Relaxed structures from a DFT study of an interstitial O2 molecule in amorphous In-Ga-Zn oxide (In:Ga:Zn = 4:1:1)

They can include metastable forms and reference structures, such as a clean host or a free molecule. Learned potentials proposed many of the starting structures, and made any amorphous part.

A periodic cell (Ga12In48O104Zn12, charge -2), relaxed in HSE06:
176
Lattice="13.1748 0 0 0 13.1748 0 0 0 13.1748" pbc="T T T"
O 1.821 10.63 0.087
In 1.161 4.023 0.217
In 8.926 4.821 0.217
O 10.264 3.086 0.434
Ga 11.317 9.963 0.484
O 2.023 2.034 0.635
In 4.612 4.755 0.616
Ga 1.384 6.875 0.571
In 5.51 12.55 0.613
Zn 11.619 6.565 0.669
O 9.526 9.956 0.662
O 12.486 8.519 0.821
Zn 9.825 1.18 0.913
O 9.797 6.917 0.936
O 2.559 5.385 1.038
Zn 0.547 11.914 0.982
Ga 6.756 2.254 1.189
O 3.942 8.577 1.228
O 7.374 8.338 1.538
Ga 3.007 10.135 1.488
O 12.221 10.889 1.869
O 4.332 11.329 1.899
O 5.58 3.5 1.971
O 8.357 1.861 2.088
In 11.499 3.005 2.122
O 7.164 11.91 2.092
O 8.235 5.072 2.237
O 1.463 7.646 2.185
O 5.667 0.87 2.266
O 11.268 0.949 2.285
O 0.307 3.505 2.337
O 11.28 5.201 2.257
O 4.853 6.109 2.286
Ga 0.226 9.101 2.4
In 8.363 10.293 2.365
In 5.516 8.138 2.538
In 1.431 1.815 2.679
In 8.774 7.076 2.735
O 1.645 10.321 2.739
O 0.781 13.037 2.687
In 2.902 6.512 3.135
O 12.21 5.82 3.179
In 8.032 0.294 3.296
In 6.365 4.881 3.292
In 11.677 12.361 3.292
O 3.211 2.469 3.443
O 9.609 12.018 3.635
Ga 4.617 1.324 3.68
Zn 9.375 4.344 3.701
O 9.159 8.905 3.68
O 6.279 9.727 3.662
In 5.439 11.579 3.713
O 12.732 8.57 3.994
O 6.767 6.946 4.089
O 10.906 3.295 4.245
In 1.696 11.928 4.229
O 3.827 12.835 4.278
O 4.019 7.879 4.356
In 12.937 4.301 4.499
O 1.854 5.4 4.53
O 9.699 6.198 4.462
O 0.843 2.559 4.841
O 7.7 4.167 4.792
O 6.784 12.756 4.777
O 4.791 4.764 4.917
In 11.461 7.163 4.856
In 7.528 8.751 5.043
O 12.748 11.488 4.96
In 2.958 3.65 5.106
O 5.312 2.057 5.211
O 8.781 1.097 5.454
O 2.18 10.353 5.546
Zn 9.094 12.191 5.551
In 5.229 6.625 5.722
In 0.28 9.468 5.713
O 1.776 0.176 5.839
Zn 6.177 3.752 5.94
Zn 8.564 5.713 6.025
O 12.515 5.694 6.023
O 8.111 10.518 6
In 3.786 9.2 6.106
In 10.086 2.536 6.175
O 4.87 11.058 6.183
In 6.778 0.998 6.343
Ga 0.592 1.511 6.335
O 11.465 8.675 6.339
O 12.137 0.67 6.588
O 8.65 7.718 6.555
O 5.895 8.565 6.556
In 3.605 12.692 6.577
In 1.549 6.037 6.763
O 2.132 4.035 6.914
O 11.934 3.095 6.969
O 6.696 5.735 7.04
O 3.588 6.986 7.007
O 0.83 7.921 7.032
In 9.697 9.53 7.092
O 10.24 11.657 7.076
In 12.273 11.923 7.138
O 9.401 4.326 7.249
In 6.547 10.822 7.429
O 6.566 2.828 7.617
O 5.014 0.605 7.664
O 0.267 10.381 7.796
O 7.441 12.761 7.805
In 11.735 4.88 7.946
In 7.198 7.672 8.083
O 9.822 1.321 8.208
O 0.927 1.674 8.218
O 3.288 9.328 8.248
O 2.555 12.16 8.303
In 12.356 8.249 8.383
Zn 4.79 2.415 8.491
Zn 9.264 12.517 8.55
In 11.895 1.638 8.646
In 7.619 4.416 8.577
O 7.949 9.629 8.582
O 0.618 5.485 8.684
Ga 1.938 10.457 8.662
Ga 3.866 7.649 8.752
O 11.133 6.555 8.897
O 10.775 9.491 8.852
In 1.399 3.558 9.061
Ga 6.137 0.058 9.249
O 3.411 3.37 9.264
O 5.724 11.434 9.342
O 8.121 6.333 9.419
O 5.579 7.784 9.449
O 12.418 12.868 9.436
In 1.324 13.142 9.593
O 12.269 3.446 9.672
Ga 9.114 1.756 9.845
O 3.079 6.531 9.899
O 5.968 4.598 10.126
O 5.286 1.444 10.219
O 8.38 3.343 10.234
O 0.239 8.226 10.179
O 7.732 0.616 10.262
In 9.329 9.706 10.279
O 1.602 10.989 10.443
O 9.537 11.775 10.396
In 9.875 6.486 10.549
In 1.111 6.424 10.61
In 3.877 4.737 10.723
O 10.66 1.445 10.818
In 6.48 6.523 10.931
In 5.944 10.11 10.893
O 1.911 1.331 10.973
O 7.495 8.84 11.235
In 6.519 2.788 11.337
O 1.756 4.538 11.274
In 11.386 12.543 11.411
O 10.153 8.276 11.511
O 4.106 9.639 11.54
In 11.311 3.285 11.598
Zn 3.805 1.448 11.659
In 0.614 9.564 11.735
Zn 3.106 11.293 11.803
O 10.527 5.126 11.904
O 11.969 10.562 12.046
In 8.129 12.69 12
O 4.454 3.293 12.23
O 4.781 6.247 12.239
O 8.03 6.303 12.199
O 1.866 7.814 12.267
O 6.643 11.387 12.386
O 3.924 12.869 12.444
Ga 0.915 1.305 12.527
Zn 3.86 7.993 12.484
O 13.137 12.964 12.611
O 12.901 2.707 12.692
O 6.727 1.005 12.924
O 9.908 12.878 12.939
In 8.565 8.224 12.963
O 7.26 3.603 13.07
O 0.032 5.84 13.077
